Relaxed structures: amorphous Fe68Si20B12

A learned potential made each cell by melting and quenching, and DFT then relaxed it at 0 K.

A cell of the glass, with its volume free (12 B, 68 Fe and 20 Si atoms), relaxed in r2SCAN:
100
Lattice="10.323 0 0 0 10.323 0 0 0 10.323" pbc="T T T"
Fe 7.649 1.294 0.228
Fe 4.758 1.671 0.226
Fe 7.697 8.04 0.23
Fe 2.785 3.182 0.254
Si 6.076 9.818 0.267
Fe 9.003 3.472 0.354
Si 2.297 0.898 0.537
Fe 0.976 4.635 0.602
Si 7.145 5.516 0.701
Fe 3.24 5.84 0.708
Fe 5.29 7.315 0.733
Si 10.092 8.444 0.843
Si 2.977 8.222 0.959
Fe 6.652 3.296 1.317
Si 9.611 6.032 1.438
Fe 0.402 1.803 1.537
Si 4.089 -0.001 1.936
Fe 6.212 1.065 2.148
Si 4.451 2.975 2.169
Fe 1.49 7.131 2.188
Fe 8.601 10.066 2.207
Fe 5.297 5.296 2.503
B 3.749 6.902 2.45
Fe 8.352 2.224 2.624
Si 10.229 3.691 2.625
Fe 2.473 4.41 2.604
Fe 7.224 6.959 2.587
Fe 5.956 9.082 2.715
Fe 0.903 9.716 2.736
Fe 8.086 4.756 2.774
Fe 2.426 1.504 2.978
Fe 9.393 7.79 2.955
Fe 0.562 5.59 3.663
Fe 3.237 8.977 3.659
Fe 6.378 3.001 3.927
Fe 10.089 1.437 3.975
Fe 5.088 7.219 4.03
Fe 4.691 0.942 4.089
Si 2.669 6.795 4.279
Fe 7.198 0.35 4.383
Fe 3.927 3.43 4.4
Si 9.43 9.561 4.448
Fe 1.311 3.198 4.487
Si 7.238 8.202 4.561
B 8.079 2.121 4.743
Si 8.914 6.256 4.676
B 5.181 9.29 4.732
Fe 9.136 3.806 4.828
Fe 6.698 5.378 4.823
B 2.381 4.863 4.929
Fe 0.544 7.718 5.124
Si 2.715 1.726 5.521
B 2.409 8.523 5.519
Fe 1.14 10.269 5.513
B 5.546 3.911 5.621
Fe 4.33 5.551 5.593
Fe 0.512 5.04 6.03
Fe 9.018 0.876 6.131
Fe 3.714 10.136 6.066
Fe 4.252 7.972 6.321
Fe 4.918 2.136 6.383
Fe 7.375 3.365 6.38
Fe 8.927 8.516 6.54
Fe 6.423 9.447 6.477
Fe 6.467 6.994 6.574
Fe 2.788 3.786 6.691
Fe 2.407 6.43 6.673
Fe 0.649 2.384 6.808
B 9.334 3.782 6.934
Fe 8.577 5.906 6.935
Si 6.978 1.26 7.014
Fe 1.724 8.779 7.39
Fe 5.488 4.553 7.591
B 4.569 6.422 7.624
Si 0.336 6.828 7.605
Si 0.063 0.183 7.885
Fe 2.567 0.976 8.001
B 3.697 9.378 7.988
B 7.714 7.822 8.233
Fe 5.204 0.524 8.338
Fe 8.893 2.157 8.322
Fe 0.317 4.508 8.445
B 2.019 3.126 8.464
Si 4.115 2.823 8.552
Si 7.995 4.319 8.599
Fe 5.603 8.339 8.648
Fe 7.734 10.005 8.595
Fe 2.927 5.037 8.75
Fe 9.631 8.476 8.847
Fe 6.482 2.604 8.913
Fe 6.64 6.197 8.91
Fe 3.26 7.556 8.913
B 4.656 6.145 9.361
Fe 9.082 6.233 9.502
Si 0.547 2.356 9.572
Fe 1.47 9.349 9.629
Fe 1.174 6.859 9.885
Fe 3.829 9.758 9.985
Fe 9.798 0.313 10.272
Fe 5.056 4.334 10.26

A cell of the glass, with its volume free (12 B, 68 Fe and 20 Si atoms), relaxed in r2SCAN:
100
Lattice="10.3329 0 0 0 10.3329 0 0 0 10.3329" pbc="T T T"
Fe 7.397 2.153 0.141
Fe 5.006 4.038 0.165
Fe 8.435 4.269 0.244
Fe 2.446 8.706 0.194
Fe 6.639 10.226 0.169
Si 10.33 8.5 0.323
Fe 9.082 6.585 0.846
B 7.111 7.438 0.948
Fe 2.657 0.582 1.012
Si 5.167 1.635 0.982
Fe 1.299 6.644 1.232
Si 9.564 2.387 1.358
Fe 3.139 2.848 1.395
B 8.16 0.751 1.521
Fe 8.328 9.069 1.586
Fe 0.857 4.278 1.689
Si 6.71 4.727 1.725
Si 3.216 5.069 1.676
Fe 0.232 0.217 1.825
Fe 4.475 9.427 1.84
B 1.309 2.158 1.913
Fe 5.379 6.537 1.853
Si 3.339 7.416 2.148
B 6.398 8.474 2.174
Fe 7.461 2.631 2.457
Fe 8.858 4.474 2.602
B 10.059 6.076 2.682
B 4.21 1.116 2.756
Fe 6.297 0.25 2.852
Fe 5.039 3.211 2.874
Fe 7.788 6.763 2.853
Fe 10.018 8.153 2.981
Fe 1.934 8.99 3.026
Fe 2.291 1.091 3.361
Fe 0.152 2.531 3.549
Fe 8.722 0.826 3.567
Fe 2.427 3.629 3.714
B 0.233 4.656 3.71
Fe 1.603 6.209 3.698
Fe 4.146 5.625 3.772
Fe 5.539 7.823 4.018
Fe 6.658 4.908 4.107
Fe 7.905 8.787 4.187
Fe 3.863 9.752 4.314
Si 6.802 2.069 4.546
Fe 0.434 10.256 4.537
B 0.945 8.087 4.678
Fe 4.494 1.697 4.788
Fe 9.312 6.316 4.792
Fe 8.675 3.696 4.888
B 7.179 6.745 4.897
Si 3.141 7.478 4.892
Si 4.776 3.919 5.234
Fe 6.096 10.094 5.303
Fe 0.702 4.155 5.565
Fe 2.12 1.574 5.692
Si 10.136 1.935 5.734
Fe 2.841 4.95 5.917
Fe 5.305 6.142 5.928
Fe 9.726 8.655 5.949
Fe 8.185 0.58 5.994
Fe 1.997 9.336 6.201
Fe 1.24 6.947 6.427
Fe 7.268 8.049 6.447
Fe 4.667 8.37 6.37
B 9.563 5.246 6.51
Fe 6.545 3.13 6.572
Si 4.045 0.247 6.727
Fe 7.519 5.45 6.711
B 5.936 1.21 6.842
Fe 3.921 2.661 7.09
Fe 9.036 3.391 7.202
Si 3.355 6.362 7.647
Si 0.955 5.022 7.718
Fe 10.313 0.842 7.778
Fe 1.423 2.777 7.775
Fe 9.363 6.899 7.908
Si 8.63 9.493 7.866
Fe 4.949 4.679 8.029
Fe 6.097 9.68 7.987
Si 5.748 7.132 8.135
Fe 7.715 1.396 8.207
Fe 3.378 8.568 8.315
Fe 0.64 8.936 8.317
Fe 2.403 0.499 8.472
Si 7.047 3.798 8.727
Fe 5.449 1.848 8.816
Fe 1.469 6.884 9.092
Si 9.519 2.651 9.252
Si 3.3 2.507 9.416
Fe 7.83 8.049 9.442
Fe 2.304 4.561 9.743
Si 4.331 10.188 9.758
Si 0.091 5.151 9.943
Fe 6.647 5.875 9.9
Fe 9.229 0.265 10.016
Fe 3.899 6.351 10.006
B 1.015 10.3 10
Fe 1.107 2.014 10.21
Fe 5.361 8.178 10.249

A cell of the glass, with its volume free (12 B, 68 Fe and 20 Si atoms), relaxed in r2SCAN:
100
Lattice="10.321 0 0 0 10.321 0 0 0 10.321" pbc="T T T"
Si 9.997 9.837 0.045
Fe 1.577 0.86 0.407
Fe 1.714 8.706 0.378
Si 7.834 0.78 0.55
Si 5.528 5.942 0.467
Fe 3.627 7.163 0.477
Fe 4.14 4.074 0.71
B 7.309 2.823 0.96
Si 2.153 5.559 1.022
Fe 9.099 3.901 1.15
Si 7.781 8.442 1.234
Fe 3.65 1.69 1.258
Fe 5.91 10.005 1.338
Fe 1.526 3.328 1.41
Fe 8.04 6.103 1.508
Fe 9.952 1.612 1.744
B 2.693 0.036 2.031
Fe 9.857 7.951 2.121
Fe 5.91 1.864 2.218
Fe 6.254 4.371 2.177
Fe 5.957 7.384 2.154
Si 4.028 8.73 2.217
Si 10.308 5.63 2.394
Si 0.668 9.938 2.379
Fe 4.058 5.987 2.591
Fe 1.838 7.41 2.596
Fe 8.367 10.167 2.742
Fe 8.072 2.521 2.874
Si 3.883 3.263 2.975
Fe 1.774 1.697 3.216
Fe 2.021 4.759 3.264
Fe 4.221 0.734 3.518
Fe 8.223 4.93 3.563
Fe 10.293 3.479 3.717
Fe 6.19 9.279 3.746
Fe 8.04 7.641 3.936
Fe 2.355 9.365 3.926
Si 6.07 6.03 4.124
Si 9.676 1.119 4.282
Fe 10.317 8.645 4.333
Fe 4.25 7.771 4.413
Fe 7.024 1.138 4.507
Fe 5.81 3.384 4.471
Fe 3.878 4.99 4.804
Fe 2.06 6.775 4.866
B 8.299 9.764 4.9
Fe 10.066 6.227 4.966
Si 8.094 3.198 5.117
Fe 3.407 2.513 5.246
B 5.276 1.582 5.546
Si 1.512 4.453 5.537
Fe 4.385 10.037 5.619
Si 2.225 0.602 5.657
Fe 7.801 5.876 5.783
Fe 0.643 2.255 5.944
Fe 6.064 7.695 6.041
B 0.422 7.751 6.294
Fe 2.368 8.624 6.348
Fe 0.203 9.976 6.295
Fe 9.584 4.257 6.392
Fe 5.644 5.019 6.445
Fe 8.684 8.348 6.407
Fe 6.641 10.138 6.364
Fe 8.654 1.295 6.591
Si 3.813 6.667 6.64
Fe 6.554 2.643 6.842
Fe 3.408 4.073 7.088
B 2.384 2.081 7.285
Fe 1.544 6.232 7.306
B 7.471 6.93 7.54
Fe 4.474 1.537 7.572
Si 4.691 9.283 7.73
B 9.653 2.678 7.767
Fe 9.563 6.309 7.796
Fe 1.157 3.747 7.873
Fe 7.505 4.827 7.97
Fe 2.591 0.002 8.116
Fe 0.565 1.128 8.25
Fe 0.506 8.567 8.33
Fe 6.838 8.756 8.277
Fe 5.4 6.505 8.399
Si 6.605 0.794 8.513
B 9.397 4.197 8.542
B 8.722 8.079 8.507
Fe 8.771 10.169 8.462
Si 5.145 3.878 8.622
Fe 3.057 7.891 8.628
Fe 3.056 5.329 9.086
Fe 8.177 2.404 9.225
Fe 2.9 2.554 9.298
B 1.535 6.866 9.545
Fe 7.483 6.875 9.66
Fe 0.554 5.078 9.786
B 8.813 5.319 9.784
Si 0.215 2.706 9.875
Si 5.473 8.311 10.05
Fe 5.614 2.12 10.145
Fe 6.917 4.356 10.11
Fe 9.828 7.272 10.186
Fe 3.865 10.089 10.18

A cell of the glass, with its volume free (12 B, 68 Fe and 20 Si atoms), relaxed in r2SCAN:
100
Lattice="10.3629 0 0 0 10.3629 0 0 0 10.3629" pbc="T T T"
Si 4.995 6.085 0.007
B 4.326 1.78 0.223
Fe 2.869 5.257 0.258
Fe 4.789 10.147 0.386
Si 2.55 0.316 0.526
B 7.785 7.899 0.485
Si 0.992 6.828 0.553
Fe 3.259 7.984 0.587
Si 9.246 0.652 0.759
Fe 5.749 8.057 0.813
Si 2.688 2.965 0.912
Fe 0.674 4.303 0.904
Fe 5.02 3.785 0.968
B 5.776 1.495 1.118
Fe 7.195 10.071 1.177
B 1.428 8.831 1.268
Fe 9.649 8.496 1.351
Si 8.899 4.731 1.544
Fe 6.959 5.991 1.494
Fe 7.205 2.961 1.706
Fe 0.753 0.21 2.107
Fe 9.569 2.571 2.162
B 7.55 8.204 2.181
Fe 4.457 6.405 2.35
Fe 3.995 1.531 2.397
Si 1.959 5.449 2.485
Fe 3.078 9.454 2.458
B 5.872 4.583 2.648
Fe 1.27 7.667 2.939
Fe 5.5 8.993 2.93
Si 6.343 0.879 3.044
Fe 1.461 2.822 2.976
Fe 3.753 4.116 3.136
Fe 8.493 9.835 3.321
Fe 7.857 4.416 3.58
Si 9.325 7.432 3.584
Fe 10.311 4.81 3.74
Si 2.214 0.7 3.904
Fe 5.617 2.945 3.938
Si 10.048 1.238 3.96
B 4.842 7.384 4.154
Fe 6.999 7.562 4.18
Fe 5.702 5.51 4.45
Fe 3.073 6.303 4.417
Fe 7.837 1.959 4.458
Fe 0.554 9.392 4.513
Fe 4.51 0.356 4.577
Fe 3.242 8.655 4.66
Fe 3.359 2.394 4.943
Si 2.047 4.284 4.959
B 5.377 8.744 5.097
Fe 6.912 10.087 5.111
Fe 0.652 7.099 5.322
Fe 8.494 5.919 5.377
Fe 0.978 2.26 5.631
Si 9.146 3.399 5.743
Fe 8.885 8.657 5.698
Fe 6.91 3.877 5.827
Fe 2.151 0.019 6.123
Fe 5.796 1.755 6.15
Fe 4.385 4.273 6.061
Fe 9.492 0.702 6.212
Fe 4.721 7.066 6.25
Fe 0.279 4.98 6.402
Fe 2.514 5.875 6.753
Fe 4.798 9.762 6.828
Si 6.591 5.869 6.937
Fe 6.793 8.228 6.894
Si 2.747 8.259 6.909
Si 3.603 1.599 7.132
Fe 2.206 3.476 7.292
Si 7.274 0.166 7.356
B 0.84 6.882 7.385
Fe 0.406 8.994 7.382
Fe 9.118 6.914 7.482
Fe 7.875 2.37 7.595
Si 1.042 0.92 7.932
Fe 10.265 2.901 7.905
Si 5.877 3.454 7.939
Fe 8.474 4.654 7.921
Fe 4.555 5.469 8.234
B 2.635 4.937 8.628
Fe 5.226 1.1 8.691
Fe 2.945 9.929 8.653
Fe 9.208 0.621 8.758
Fe 0.572 5.299 8.839
Fe 4.648 8.154 8.767
Fe 2.375 7.115 8.909
B 0.244 7.446 8.94
Fe 3.865 3.216 9.125
Fe 6.956 6.869 9.137
Si 8.859 8.605 9.114
Fe 6.696 9.375 9.243
B 1.682 3.628 9.44
Fe 0.69 9.533 9.819
Fe 7.213 1.515 9.922
Fe 6.911 4.462 9.856
Fe 9.126 3.16 10.05
Fe 9.127 6.297 10.183
Fe 0.799 1.833 10.289
